Relaxed structures from a DFT study of these cases:
- an O vacancy with added H near the interface of amorphous SiO2 on amorphous InGaZnO4 (model 2)
- an O vacancy near the interface of amorphous SiO2 on amorphous InGaZnO4 (model 2)

They can include metastable forms and reference structures, such as a clean host or a free molecule. Learned potentials proposed many of the starting structures, and made any amorphous part.

A periodic cell (Ga20HIn20O149Si35Zn20, charge +3), relaxed in r2SCAN:
245
Lattice="11 0 0 0 11 0 0 0 26.7144" pbc="T T T"
Zn 9.633 1.149 0.036
O 3.753 9.104 0.11
In 10.886 9.006 0.155
O 7.327 3.659 0.494
Zn 5.249 10.446 0.522
O 5.823 1.503 0.623
Zn 10.942 3.675 0.599
O 6.699 6.701 0.659
O 6.76 9.34 0.756
O 9.704 10.616 1.038
Zn 2.657 7.633 1.218
Ga 2.386 10.671 1.251
H 5.2 1.602 1.366
O 9.68 8.017 1.545
O 9.638 2.439 1.632
O 3.883 6.236 1.624
Zn 2.505 2.587 1.778
O 1.433 9.219 1.818
O 4.089 0.047 1.91
O 9.085 5.376 1.967
O 1.158 4.09 2.082
O 1.518 1.005 2.228
In 8.295 9.377 2.323
Zn 10.662 6.674 2.418
Zn 10.467 0.825 2.536
In 8.109 3.522 2.471
In 5.681 6.523 2.487
O 1.478 6.863 2.913
O 3.757 3.279 3.025
In 2.857 5.237 3.173
O 7.348 7.571 3.39
O 6.752 4.925 3.543
Ga 4.54 10.207 3.52
O 8.867 10.917 3.634
Ga 8.434 6.003 3.749
Ga 1.587 8.601 3.669
O 3.494 8.702 3.697
O 6.36 10.177 3.73
In 0.14 3.732 3.866
Zn 1.839 0.88 4.325
O 0.104 1.753 4.29
O 9.141 4.006 4.303
O 4.453 6.237 4.357
O 10.011 6.674 4.389
Zn 4.541 2.272 4.504
O 3.711 0.472 4.574
O 0.849 10.056 4.645
Ga 7.439 0.161 5.032
Zn 10.163 0.22 5.13
O 1.546 4.763 5.091
Zn 6.719 8.431 5.071
Ga 5.696 5.102 5.316
Ga 3.656 7.673 5.426
O 1.73 7.818 5.537
O 4.447 3.771 5.742
O 5.965 1.233 5.791
O 8.673 1.294 5.908
O 4.972 8.98 5.95
O 8.036 9.546 5.99
O 6.551 6.672 6.106
O 2.321 1.946 6.215
In 0.144 6.43 6.173
Ga 2.66 3.784 6.267
O 7.032 4.182 6.338
In 9.058 3.335 6.397
Ga 1.027 9.515 6.496
In 4.341 10.983 6.558
O 10.932 0.085 6.988
O 9.476 5.363 6.992
O 3.9 6.65 6.991
Zn 6.269 2.605 7.283
Ga 7.685 5.779 7.304
O 10.728 8.384 7.346
O 2.617 9.937 7.295
Ga 0.947 1.569 7.42
O 10.909 3.091 7.43
Zn 5.488 7.694 7.535
Ga 8.872 8.873 7.513
Zn 8.96 0.723 7.811
O 2.628 4.193 8.049
O 8.1 2.433 8.197
O 0.988 6.182 8.181
O 8.082 7.417 8.291
Ga 2.921 6.077 8.423
O 4.488 0.609 8.539
Zn 0.285 4.43 8.833
O 8.502 10.144 8.785
Zn 3.389 2.558 8.879
O 5.399 3.074 8.941
O 7.22 5.198 9.04
O 5.38 8.772 9.032
O 1.741 1.45 9.064
Ga 0.603 7.86 9.224
In 3.492 9.741 9.207
O 2.538 7.74 9.535
O 4.239 5.836 9.765
Ga 8.7 6.175 9.8
Ga 8.627 2.78 9.92
Ga 5.661 4.645 9.904
O 9.976 1.462 9.965
O 0.538 9.612 9.997
O 9.526 4.42 10.202
O 10.237 7.17 10.198
Zn 9.81 10.474 10.222
In 5.331 1.362 10.41
In 6.904 8.864 10.418
Ga 0.697 1.92 10.487
O 3.745 2.657 10.834
O 1.042 3.77 10.757
O 7.377 2.127 11.124
O 3.462 10.603 11.075
Ga 3.732 7.058 11.164
O 7.843 7.062 11.18
O 6.055 10.63 11.294
O 8.64 9.679 11.582
Ga 2.732 3.88 11.653
O 5.928 4.71 11.721
In 1.557 10.08 11.761
O 5.332 7.887 11.869
Zn 10.569 4.614 11.963
O 0.835 1.064 12.08
O 3.013 5.641 12.216
In 9.627 7.895 12.285
O 2.727 8.238 12.274
In 7.516 0.321 12.566
Zn 6.939 3.372 12.688
O 10.816 6.281 12.786
In 6.689 6.353 12.805
In 4.359 9.645 12.802
Zn 1.485 7.016 13.186
O 0.303 9.031 13.279
O 2.532 3.378 13.4
O 6.152 1.861 13.505
O 8.093 4.708 13.535
O 10.342 3.439 13.614
O 8.997 0.702 13.831
O 8.164 7.52 13.838
O 2.432 10.459 13.799
In 0.922 2.047 13.911
O 5.692 10.489 14.132
In 3.438 5.003 14.286
O 5.247 6.174 14.383
Si 1.125 9.813 14.488
Si 9.181 4.078 14.598
Si 5.616 0.992 14.777
O 0.162 0.037 14.984
O 2.157 6.456 15.064
Si 9.515 10.952 15.137
O 4.134 1.454 15.226
O 8.954 9.46 15.293
O 8.322 2.999 15.446
Si 8.148 8.074 15.364
O 4.004 8.204 15.568
O 1.647 2.433 15.737
O 9.861 5.021 15.745
Si 5.275 7.198 15.683
O 1.413 8.86 15.744
O 6.571 8.121 15.756
Si 2.51 7.72 16.046
O 6.601 1.144 16.06
Si 3.166 2.344 16.156
O 3.894 3.912 16.152
O 9.187 0.741 16.493
Si 8 1.831 16.514
O 8.826 7.213 16.524
O 5.064 6.182 16.924
Si 9.415 5.829 17.091
Si 4.68 4.692 17.414
O 2.559 7.465 17.619
O 3.195 1.852 17.677
O 5.979 3.871 17.806
O 8.299 5.029 17.942
O 8.01 2.382 18.025
O 10.587 6.208 18.137
O 0.757 0.741 18.439
Si 7.436 3.799 18.52
O 3.691 4.746 18.66
Si 2.046 1.71 18.802
O 1.444 3.154 19.205
Si 2.625 7.856 19.192
O 9.862 9.767 19.311
O 3.03 9.397 19.449
Si 10.88 0.016 19.604
Si 10.88 6.523 19.709
O 1.197 7.447 19.809
O 2.899 1.019 20.005
O 3.739 6.987 19.964
O 7.356 3.816 20.126
Si 3.812 5.394 20.148
O 10.002 1.095 20.463
O 0.085 5.085 20.455
O 9.736 7.405 20.467
Si 2.579 10.524 20.53
Si 1.255 3.967 20.588
O 0.986 10.412 20.638
Si 9.337 8.962 20.658
O 5.205 5.089 20.837
O 2.608 4.758 21.002
O 7.749 9.05 21.03
Si 6.553 4.439 21.381
O 1.022 2.816 21.703
Si 9.53 0.537 21.916
O 9.889 9.906 21.932
O 3.189 10.347 22.001
O 7.913 0.529 22.092
O 7.42 5.591 22.089
O 5.71 10.01 22.283
Si 7.304 10.014 22.278
O 6.16 3.302 22.466
Si 4.422 10.676 22.957
O 10.239 1.439 23.067
O 4.693 1.242 23.201
Si 0.621 2.297 23.153
O 9.599 4.855 23.348
Si 8.29 5.828 23.414
O 8.97 7.314 23.419
Si 5.309 2.648 23.639
O 7.789 9.581 23.784
O 1.662 1.35 24.002
O 0.663 3.602 24.115
O 4.04 3.561 24.157
O 0.778 6.205 24.214
Si 10.8 4.918 24.395
Si 8.909 8.59 24.405
O 4.121 10.033 24.42
O 3.093 7.543 24.689
O 7.482 5.489 24.762
O 10.256 9.262 24.94
O 6.28 2.46 24.965
Si 1.923 6.586 25.28
O 5.613 8.113 25.349
Si 4.084 8.673 25.279
Si 1.528 1.416 25.611
Si 3.478 3.842 25.639
O 2.593 5.165 25.783
O 8.241 7.948 25.802
O 10.267 4.902 25.971
O 0.116 2.055 26.116
O 2.63 2.527 26.268
O 1.75 10.97 26.276
Si 6.076 2.939 26.484
Si 6.768 8.04 26.459
In 8.344 5.574 26.61
O 1.266 7.327 26.564
O 4.755 3.858 26.655

A periodic cell (Ga20HIn20O149Si35Zn20, charge +3), relaxed in r2SCAN:
245
Lattice="11 0 0 0 11 0 0 0 26.7144" pbc="T T T"
In 0.035 9.05 0.044
Zn 8.99 1.158 0.182
O 3.577 8.975 0.169
O 6.963 1.472 0.265
O 7.249 3.975 0.511
Zn 10.877 3.528 0.58
O 6.729 6.852 0.712
Zn 5.868 0.048 0.791
O 6.842 9.429 0.843
Ga 2.645 10.44 1.071
O 9.739 10.601 1.084
Zn 2.652 7.492 1.23
O 9.782 7.867 1.297
O 3.933 6.123 1.635
O 9.498 2.375 1.749
Zn 2.679 2.543 1.704
O 4.311 0.001 1.785
O 1.444 9.198 1.824
Zn 10.925 0.851 2.049
O 1.165 3.97 2.019
O 9.125 5.409 2.035
O 1.85 0.868 2.098
In 8.474 9.175 2.222
Zn 10.747 6.616 2.341
In 8.042 3.616 2.453
In 5.703 6.539 2.5
O 1.53 6.821 2.924
H 8.824 0.536 3.055
O 3.755 3.277 3.079
In 2.876 5.188 3.196
O 7.417 7.609 3.397
Ga 4.574 10.231 3.464
O 6.779 4.984 3.594
Ga 1.613 8.6 3.639
O 8.835 10.768 3.648
O 3.523 8.733 3.687
In 0.135 3.67 3.797
Ga 8.501 6.025 3.805
O 6.356 10.246 3.836
O 0.166 1.649 3.981
Zn 1.897 0.817 4.204
O 9.178 4.058 4.327
O 4.463 6.27 4.363
O 10.055 6.801 4.368
O 3.749 0.486 4.537
Zn 4.546 2.292 4.538
O 0.848 10.051 4.624
Zn 10.223 0.318 5.035
O 1.51 4.731 5.07
Zn 6.71 8.465 5.056
Ga 7.338 0.162 5.201
Ga 5.682 5.144 5.346
Ga 3.664 7.698 5.427
O 1.745 7.831 5.522
O 8.681 1.331 5.793
O 4.436 3.803 5.762
O 5.923 1.262 5.906
O 4.959 9.003 5.987
O 8.023 9.564 6.019
In 0.153 6.44 6.143
O 6.556 6.717 6.11
O 2.307 1.941 6.174
Ga 2.639 3.783 6.253
In 9.034 3.382 6.391
O 7.013 4.217 6.365
Ga 1.003 9.525 6.465
In 4.273 0.005 6.561
O 10.908 0.133 6.929
O 9.462 5.41 6.98
O 3.905 6.657 6.993
Zn 6.255 2.647 7.333
Ga 7.675 5.824 7.318
O 10.724 8.408 7.346
O 2.567 9.967 7.304
Ga 0.954 1.583 7.403
O 10.899 3.102 7.391
Zn 5.479 7.73 7.544
Ga 8.873 8.896 7.537
Zn 9.042 0.759 7.768
O 2.605 4.197 8.037
O 8.113 2.432 8.167
O 0.98 6.197 8.162
O 8.067 7.451 8.319
Ga 2.91 6.087 8.414
O 4.444 0.625 8.553
Zn 0.278 4.441 8.811
O 8.517 10.204 8.762
Zn 3.375 2.578 8.886
O 5.386 3.087 8.982
O 7.202 5.22 9.047
O 1.721 1.47 9.053
O 5.353 8.781 9.061
Ga 0.589 7.877 9.215
In 3.464 9.756 9.214
O 2.521 7.755 9.529
O 4.208 5.84 9.774
Ga 8.689 6.187 9.812
Ga 8.608 2.783 9.909
Ga 5.646 4.67 9.92
O 9.969 1.481 9.953
O 0.522 9.629 9.999
O 9.511 4.427 10.184
O 10.229 7.181 10.197
Zn 9.791 10.494 10.224
In 5.282 1.359 10.437
In 6.871 8.86 10.449
Ga 0.685 1.944 10.482
O 1.027 3.794 10.747
O 3.698 2.657 10.845
O 7.359 2.138 11.118
O 3.446 10.623 11.082
Ga 3.71 7.074 11.167
O 7.83 7.065 11.196
O 6.033 10.636 11.318
O 8.618 9.69 11.578
Ga 2.712 3.906 11.658
O 5.896 4.726 11.736
In 1.536 10.1 11.765
Zn 10.554 4.635 11.948
O 5.312 7.893 11.884
O 0.814 1.083 12.073
O 2.991 5.665 12.226
In 9.609 7.91 12.291
O 2.707 8.259 12.273
In 7.5 0.342 12.567
Zn 6.914 3.381 12.687
O 10.8 6.297 12.784
In 6.671 6.363 12.825
In 4.336 9.659 12.815
Zn 1.463 7.042 13.199
O 0.286 9.043 13.289
O 2.507 3.404 13.405
O 6.112 1.87 13.498
O 8.074 4.728 13.513
O 10.32 3.462 13.599
O 8.989 0.737 13.816
O 8.147 7.539 13.849
O 2.408 10.483 13.798
In 0.897 2.068 13.901
O 5.654 10.503 14.155
In 3.411 5.028 14.298
O 5.229 6.186 14.403
Si 1.105 9.836 14.495
Si 9.158 4.099 14.582
Si 5.58 1.013 14.784
O 0.138 0.058 14.983
O 2.139 6.492 15.075
Si 9.491 10.988 15.132
O 4.103 1.483 15.247
O 8.902 9.508 15.279
O 8.283 3.02 15.412
Si 8.143 8.098 15.373
O 3.998 8.223 15.588
O 1.604 2.448 15.731
O 9.829 5.036 15.735
Si 5.26 7.204 15.708
O 6.573 8.104 15.795
O 1.406 8.895 15.755
O 6.575 1.171 16.057
Si 2.499 7.752 16.064
Si 3.119 2.37 16.166
O 3.84 3.941 16.164
O 9.164 0.783 16.483
Si 7.973 1.868 16.501
O 8.89 7.27 16.516
O 5.029 6.191 16.946
Si 9.38 5.845 17.08
Si 4.615 4.71 17.439
O 2.536 7.505 17.638
O 3.128 1.905 17.693
O 5.896 3.865 17.845
O 8.181 5.093 17.859
O 7.986 2.442 18.001
O 10.534 6.131 18.172
O 0.716 0.745 18.443
Si 7.382 3.847 18.498
O 3.61 4.788 18.67
Si 1.988 1.731 18.823
Si 2.553 7.89 19.216
O 1.368 3.149 19.285
O 9.834 9.746 19.292
O 2.966 9.424 19.494
Si 10.827 0.018 19.601
Si 10.829 6.514 19.729
O 1.102 7.499 19.785
O 2.861 1.048 20.009
O 3.625 7.005 20.02
O 7.365 3.886 20.105
Si 3.768 5.415 20.168
O 9.899 1.096 20.407
O 0.095 5.117 20.528
O 9.657 7.385 20.454
Si 9.261 8.947 20.627
Si 2.527 10.569 20.561
Si 1.23 3.965 20.674
O 0.929 10.473 20.672
O 5.222 5.196 20.763
O 7.668 9.008 20.993
O 2.625 4.706 21.054
Si 6.506 4.452 21.352
Si 9.376 0.538 21.842
O 0.955 2.849 21.822
O 9.788 9.921 21.884
O 7.755 0.497 21.972
O 3.152 10.449 22.026
O 7.373 5.507 22.191
Si 7.212 9.967 22.244
O 5.964 3.24 22.279
O 5.62 9.852 22.347
O 10.036 1.45 23.007
Si 4.379 10.605 23.031
Si 0.453 2.215 23.199
O 4.849 1.109 23.382
O 9.62 4.9 23.392
O 8.931 7.348 23.389
Si 8.291 5.846 23.463
Si 5.339 2.618 23.601
O 7.788 9.634 23.745
O 1.397 1.175 24.048
O 4.007 3.4 24.175
O 0.469 3.408 24.295
O 0.926 5.978 24.26
Si 8.895 8.633 24.367
O 3.91 9.94 24.435
Si 10.787 4.844 24.475
O 6.466 2.745 24.788
O 3.2 7.346 24.786
O 7.543 5.587 24.853
O 10.277 9.247 24.875
Si 2.038 6.37 25.363
O 5.594 8.269 25.42
Si 4.014 8.63 25.355
Si 1.279 1.238 25.664
Si 3.48 3.544 25.684
O 8.204 8.071 25.784
O 2.726 4.954 25.902
O 10.26 4.882 26.048
O 2.449 2.339 26.244
O 10.883 1.771 26.338
O 1.581 10.767 26.277
Si 6.351 2.911 26.386
Si 6.758 8.179 26.494
O 1.291 7.153 26.576
O 4.757 3.221 26.695
In 8.439 5.796 26.681

A periodic cell (Ga20HIn20O149Si35Zn20, charge +3), relaxed in r2SCAN:
245
Lattice="11 0 0 0 11 0 0 0 26.7144" pbc="T T T"
In 10.947 9.107 0.095
Zn 9.014 1.213 0.207
O 3.526 8.991 0.216
O 6.942 1.498 0.315
O 7.22 3.992 0.525
Zn 10.883 3.529 0.577
O 6.65 6.836 0.734
Zn 5.853 0.058 0.836
H 4.084 5.583 0.771
O 6.821 9.432 0.908
Ga 2.551 10.496 1.119
O 9.704 10.638 1.065
Zn 2.559 7.57 1.249
O 9.737 7.943 1.394
O 3.96 6.102 1.582
O 4.244 0.062 1.774
Zn 2.583 2.492 1.763
O 9.566 2.473 1.757
O 1.391 9.205 1.859
O 1.176 4.009 2.037
O 9.114 5.424 2.031
O 1.68 0.867 2.151
Zn 10.757 6.666 2.339
In 8.467 9.327 2.347
Zn 10.643 0.804 2.359
In 8.03 3.609 2.458
In 5.78 6.587 2.587
O 1.595 6.813 2.889
O 3.768 3.276 3.026
In 2.829 5.131 3.278
Ga 4.567 10.237 3.431
O 7.462 7.594 3.465
O 6.76 4.964 3.596
O 3.54 8.713 3.626
Ga 1.616 8.607 3.665
O 8.875 10.859 3.684
In 0.079 3.691 3.772
Ga 8.545 6.014 3.821
O 6.356 10.192 3.763
Zn 1.884 0.835 4.241
O 0.169 1.71 4.151
O 9.14 4.086 4.336
O 4.456 6.27 4.287
O 10.134 6.758 4.351
O 3.746 0.484 4.514
Zn 4.589 2.285 4.495
O 0.882 10.058 4.649
Ga 7.46 0.178 5.024
Zn 10.191 0.274 5.07
O 1.506 4.708 5.073
Zn 6.727 8.488 5.092
Ga 5.689 5.125 5.342
Ga 3.673 7.702 5.406
O 1.765 7.818 5.501
O 4.403 3.82 5.69
O 5.966 1.266 5.793
O 8.691 1.349 5.873
O 4.957 8.994 5.962
O 6.539 6.699 6.108
O 8.007 9.588 6.054
O 2.346 1.912 6.223
In 0.167 6.435 6.162
Ga 2.632 3.755 6.265
In 9.057 3.375 6.415
O 7.009 4.202 6.37
In 4.319 0.015 6.526
Ga 1.019 9.541 6.488
O 3.913 6.632 6.95
O 10.916 0.11 6.958
O 9.457 5.412 6.955
Zn 6.289 2.596 7.302
Ga 7.671 5.811 7.316
O 10.744 8.397 7.342
O 2.611 9.953 7.284
Ga 0.948 1.571 7.416
O 10.932 3.115 7.41
Zn 5.472 7.715 7.535
Ga 8.885 8.888 7.532
Zn 8.961 0.723 7.768
O 2.63 4.193 8.041
O 8.118 2.436 8.198
O 0.998 6.186 8.16
O 8.084 7.436 8.31
Ga 2.933 6.083 8.399
O 4.493 0.618 8.522
Zn 0.329 4.427 8.838
O 8.521 10.169 8.795
Zn 3.396 2.557 8.873
O 5.405 3.077 8.947
O 7.225 5.21 9.049
O 5.376 8.771 9.046
O 1.74 1.458 9.06
Ga 0.612 7.872 9.216
In 3.494 9.757 9.194
O 2.546 7.749 9.506
O 4.242 5.843 9.749
Ga 8.711 6.179 9.809
Ga 8.632 2.78 9.929
Ga 5.665 4.652 9.905
O 9.987 1.478 9.979
O 0.543 9.623 9.994
O 9.533 4.424 10.199
O 10.251 7.174 10.193
Zn 9.817 10.495 10.233
In 5.323 1.359 10.415
In 6.914 8.866 10.418
Ga 0.707 1.933 10.489
O 3.739 2.66 10.831
O 1.052 3.784 10.752
O 7.372 2.133 11.127
O 3.468 10.62 11.062
Ga 3.74 7.065 11.152
O 7.854 7.066 11.189
O 6.057 10.63 11.299
O 8.643 9.688 11.587
Ga 2.743 3.894 11.654
O 5.917 4.721 11.722
In 1.563 10.091 11.757
O 5.337 7.889 11.867
Zn 10.571 4.629 11.958
O 0.845 1.074 12.078
O 3.021 5.655 12.214
In 9.629 7.905 12.292
O 2.731 8.249 12.252
In 7.51 0.331 12.573
Zn 6.92 3.377 12.691
O 10.824 6.293 12.784
In 6.688 6.361 12.813
In 4.364 9.652 12.79
Zn 1.49 7.038 13.187
O 0.311 9.035 13.28
O 2.528 3.395 13.401
O 6.123 1.867 13.505
O 8.082 4.72 13.521
O 10.332 3.457 13.606
O 9.002 0.726 13.82
O 8.164 7.529 13.847
O 2.435 10.465 13.791
In 0.91 2.064 13.901
O 5.674 10.496 14.141
In 3.429 5.02 14.294
O 5.243 6.183 14.394
Si 1.127 9.827 14.487
Si 9.165 4.089 14.589
Si 5.593 1.001 14.785
O 0.157 0.048 14.977
O 2.157 6.483 15.069
Si 9.511 10.975 15.132
O 4.116 1.463 15.255
O 8.928 9.492 15.283
O 8.293 3.006 15.417
Si 8.155 8.088 15.372
O 4.011 8.212 15.598
O 1.617 2.443 15.729
O 9.833 5.023 15.748
Si 5.275 7.196 15.704
O 1.421 8.886 15.749
O 6.583 8.101 15.786
O 6.59 1.15 16.057
Si 2.51 7.741 16.063
Si 3.131 2.355 16.168
O 3.855 3.924 16.163
O 9.182 0.771 16.485
Si 7.986 1.851 16.503
O 8.884 7.253 16.522
O 5.05 6.175 16.938
Si 9.378 5.832 17.091
Si 4.627 4.698 17.436
O 2.535 7.493 17.639
O 3.124 1.884 17.695
O 5.899 3.846 17.856
O 8.184 5.073 17.875
O 7.992 2.423 18.006
O 10.527 6.128 18.186
O 0.703 0.734 18.454
Si 7.386 3.825 18.508
O 3.613 4.784 18.66
Si 1.981 1.718 18.823
Si 2.549 7.88 19.217
O 1.367 3.143 19.272
O 9.82 9.734 19.315
O 2.957 9.415 19.497
Si 10.814 0.007 19.615
Si 10.825 6.507 19.742
O 1.1 7.49 19.791
O 2.85 1.037 20.014
O 3.623 6.996 20.02
O 7.361 3.859 20.117
Si 3.767 5.405 20.16
O 9.883 1.083 20.421
O 0.095 5.106 20.534
O 9.659 7.376 20.481
Si 2.517 10.557 20.567
Si 1.23 3.952 20.666
Si 9.255 8.937 20.655
O 0.919 10.462 20.683
O 5.222 5.184 20.755
O 2.627 4.691 21.046
O 7.662 8.995 21.029
Si 6.495 4.433 21.357
O 0.958 2.824 21.802
Si 9.369 0.532 21.862
O 9.781 9.915 21.909
O 7.747 0.484 22.006
O 3.143 10.43 22.031
O 7.358 5.485 22.206
O 5.938 3.234 22.293
Si 7.202 9.956 22.278
O 5.609 9.839 22.383
O 10.033 1.458 23.013
Si 4.359 10.594 23.048
Si 0.458 2.215 23.191
O 4.824 1.101 23.389
O 9.611 4.898 23.398
O 8.893 7.333 23.418
Si 8.269 5.825 23.48
Si 5.31 2.608 23.611
O 7.768 9.622 23.783
O 1.396 1.176 24.048
O 3.968 3.386 24.181
O 0.502 3.434 24.26
O 0.935 5.975 24.267
Si 8.864 8.61 24.402
Si 10.784 4.846 24.474
O 3.877 9.948 24.459
O 6.426 2.729 24.809
O 3.191 7.358 24.841
O 7.524 5.556 24.871
O 10.254 9.209 24.898
Si 2.014 6.385 25.387
Si 3.986 8.659 25.404
O 5.569 8.31 25.485
Si 1.23 1.244 25.662
Si 3.445 3.526 25.688
O 8.173 8.043 25.827
O 10.256 4.888 26.043
O 2.766 4.983 25.954
O 10.826 1.82 26.25
O 2.41 2.344 26.259
O 1.531 10.782 26.294
Si 6.328 2.918 26.406
O 1.246 7.136 26.601
Si 6.737 8.198 26.556
O 4.734 3.274 26.704
In 8.42 5.797 26.695

A periodic cell (Ga20HIn20O149Si35Zn20, charge +1), relaxed in r2SCAN:
245
Lattice="11 0 0 0 11 0 0 0 26.7144" pbc="T T T"
In 0.02 8.988 0.003
O 6.939 1.363 0.141
In 8.383 5.63 0.133
O 3.503 9.061 0.149
Zn 9.005 1.116 0.254
Zn 10.735 3.467 0.632
O 7.208 3.85 0.619
Zn 5.76 0.027 0.702
O 6.782 6.866 0.781
O 9.8 10.518 1.021
O 6.775 9.427 1.052
Ga 2.475 10.514 1.077
Zn 2.668 7.556 1.25
O 9.809 7.743 1.257
O 4.187 0.081 1.71
Zn 2.421 2.519 1.736
O 3.982 6.251 1.691
O 9.505 2.387 1.786
O 1.416 9.155 1.809
O 1.056 4.022 2.03
O 9.107 5.265 2.117
O 1.638 0.844 2.179
Zn 10.745 6.443 2.299
In 8.682 9.146 2.265
Zn 10.582 0.748 2.427
In 5.744 6.648 2.603
In 7.792 3.246 2.725
O 3.668 3.332 2.897
O 1.497 6.798 2.921
H 6.584 10.066 2.88
In 2.864 5.221 3.18
Ga 4.346 10.314 3.387
O 7.474 7.692 3.472
O 8.754 10.826 3.533
Ga 1.555 8.549 3.638
O 6.765 5.073 3.665
O 3.465 8.767 3.703
O 6.187 10.338 3.719
In 0.038 3.598 3.79
Ga 8.521 5.935 3.831
Zn 4.748 2.397 4.141
O 0.074 1.609 4.213
Zn 1.828 0.836 4.346
Ga 7.349 0.996 4.383
O 9.146 4.07 4.44
O 4.441 6.279 4.412
O 10.07 6.755 4.405
O 3.807 0.654 4.497
O 0.832 9.991 4.599
O 1.534 4.64 5.046
Zn 9.984 0.02 5.136
Zn 6.953 8.629 5.178
Ga 5.722 5.173 5.349
Ga 3.705 7.734 5.446
O 1.774 7.779 5.531
O 4.53 3.684 5.612
O 8.658 1.4 5.675
O 5.07 9.026 5.906
O 6.168 1.048 6.109
In 0.216 6.345 6.135
O 6.639 6.758 6.139
O 8.359 9.59 6.091
O 2.288 1.836 6.231
Ga 2.714 3.649 6.155
O 7.024 4.247 6.413
In 4.356 0.039 6.502
In 9.06 3.301 6.473
Ga 1.069 9.491 6.457
O 10.97 10.987 6.907
O 3.969 6.699 7.015
O 9.53 5.351 7.112
O 2.704 9.881 7.211
Zn 7.905 0.423 7.28
Zn 6.165 2.717 7.294
Ga 7.726 5.822 7.335
Ga 0.86 1.497 7.42
O 10.864 8.332 7.442
O 10.904 3.063 7.472
Zn 5.55 7.764 7.5
Ga 9.05 8.857 7.607
O 2.792 4.139 7.91
O 8.031 2.289 8.14
O 1.064 6.11 8.18
Ga 2.967 5.993 8.363
O 8.179 7.43 8.371
O 4.444 0.64 8.539
Zn 0.123 4.484 8.799
O 8.36 10.16 8.775
Zn 3.343 2.518 8.855
O 5.391 3.083 9.008
O 5.405 8.795 9.026
O 1.684 1.423 9.068
O 7.194 5.248 9.067
Ga 0.655 7.833 9.227
In 3.512 9.749 9.158
O 2.57 7.768 9.526
Ga 8.603 2.705 9.83
O 4.181 5.79 9.792
Ga 8.717 6.174 9.822
Ga 5.654 4.666 9.924
O 0.494 9.595 10.02
Zn 9.809 10.583 10.042
O 9.977 1.516 10.134
O 9.486 4.389 10.172
O 10.323 7.081 10.227
In 7.005 8.94 10.314
In 5.271 1.358 10.427
Ga 0.71 1.986 10.505
O 3.664 2.641 10.834
O 1.038 3.832 10.772
O 3.48 10.62 11.038
O 7.351 2.154 11.102
Ga 3.706 7.101 11.125
O 7.879 7.12 11.181
O 6.077 10.637 11.301
O 8.708 9.74 11.52
Ga 2.734 3.936 11.642
O 5.905 4.75 11.75
In 1.56 10.127 11.733
O 5.316 7.891 11.84
Zn 10.564 4.668 11.932
O 0.912 1.119 12.093
O 2.992 5.7 12.22
In 9.656 7.952 12.251
O 2.714 8.284 12.262
In 7.599 0.39 12.467
Zn 6.939 3.402 12.669
In 4.392 9.668 12.748
O 10.793 6.311 12.835
In 6.691 6.422 12.779
Zn 1.474 7.061 13.17
O 0.308 9.074 13.287
O 2.572 3.439 13.407
O 6.179 1.862 13.482
O 8.091 4.75 13.525
O 10.344 3.474 13.608
O 8.99 0.734 13.84
O 8.17 7.591 13.83
O 2.446 10.502 13.785
In 0.953 2.107 13.896
O 5.634 10.496 14.162
In 3.463 5.083 14.263
O 5.273 6.239 14.398
Si 1.141 9.867 14.476
Si 9.18 4.113 14.58
Si 5.621 1.009 14.755
O 0.174 0.087 14.985
O 2.176 6.519 15.073
Si 9.53 10.999 15.142
O 4.157 1.535 15.223
O 8.979 9.507 15.333
O 8.303 3.046 15.433
Si 8.171 8.121 15.36
O 4.028 8.257 15.605
O 1.654 2.492 15.732
O 9.862 5.035 15.749
Si 5.299 7.254 15.7
O 1.435 8.927 15.747
O 6.602 8.166 15.789
O 6.606 1.165 16.045
Si 3.179 2.42 16.139
O 3.899 3.99 16.148
Si 2.525 7.783 16.052
O 9.198 0.806 16.491
Si 7.991 1.876 16.499
O 8.86 7.245 16.509
O 5.091 6.237 16.945
Si 9.411 5.849 17.083
Si 4.665 4.757 17.425
O 2.555 7.537 17.633
O 3.191 1.954 17.672
O 5.94 3.915 17.859
O 8.265 5.075 17.923
O 7.981 2.434 18.013
O 10.578 6.193 18.15
O 0.774 0.777 18.399
Si 7.416 3.848 18.531
O 3.649 4.832 18.65
Si 2.038 1.771 18.785
Si 2.591 7.923 19.207
O 9.889 9.772 19.246
O 1.408 3.184 19.251
O 3.004 9.458 19.485
Si 10.871 0.054 19.553
Si 10.866 6.552 19.713
O 1.148 7.526 19.794
O 2.908 1.087 19.974
O 3.671 7.042 20.005
O 7.375 3.884 20.142
Si 3.802 5.449 20.151
O 9.93 1.141 20.327
O 9.699 7.428 20.44
O 0.118 5.143 20.495
Si 2.566 10.616 20.541
Si 1.258 3.992 20.647
Si 9.299 8.993 20.59
O 0.967 10.524 20.637
O 5.25 5.221 20.758
O 7.704 9.047 20.945
O 2.647 4.746 21.025
Si 6.492 4.434 21.389
Si 9.384 0.601 21.764
O 0.985 2.87 21.781
O 9.815 9.99 21.823
O 7.761 0.547 21.855
O 3.189 10.511 22.004
Si 7.24 10.02 22.19
O 5.883 3.211 22.257
O 7.322 5.448 22.307
O 5.648 9.873 22.282
O 10.014 1.532 22.921
Si 4.417 10.597 23.022
Si 0.444 2.262 23.164
O 4.913 1.073 23.447
O 8.757 7.413 23.408
O 9.606 5.004 23.451
Si 5.324 2.615 23.628
Si 8.237 5.88 23.563
O 7.828 9.761 23.693
O 1.352 1.198 24.011
O 3.957 3.342 24.183
O 0.46 3.462 24.234
O 0.954 5.984 24.3
Si 8.844 8.7 24.386
O 3.926 9.873 24.374
Si 10.781 4.882 24.522
O 6.468 2.832 24.778
O 3.256 7.309 24.831
O 10.305 9.185 24.806
O 7.541 5.647 24.98
Si 2.08 6.341 25.404
Si 4.013 8.635 25.392
Si 1.173 1.251 25.632
O 5.595 8.328 25.554
Si 3.45 3.481 25.709
O 8.168 8.301 25.838
O 2.762 4.924 25.934
O 10.253 4.878 26.081
O 10.758 1.801 26.202
O 2.356 2.329 26.241
O 1.498 10.784 26.235
Si 6.344 2.852 26.397
O 1.327 7.13 26.599
Si 6.775 8.227 26.62
O 4.734 3.104 26.675
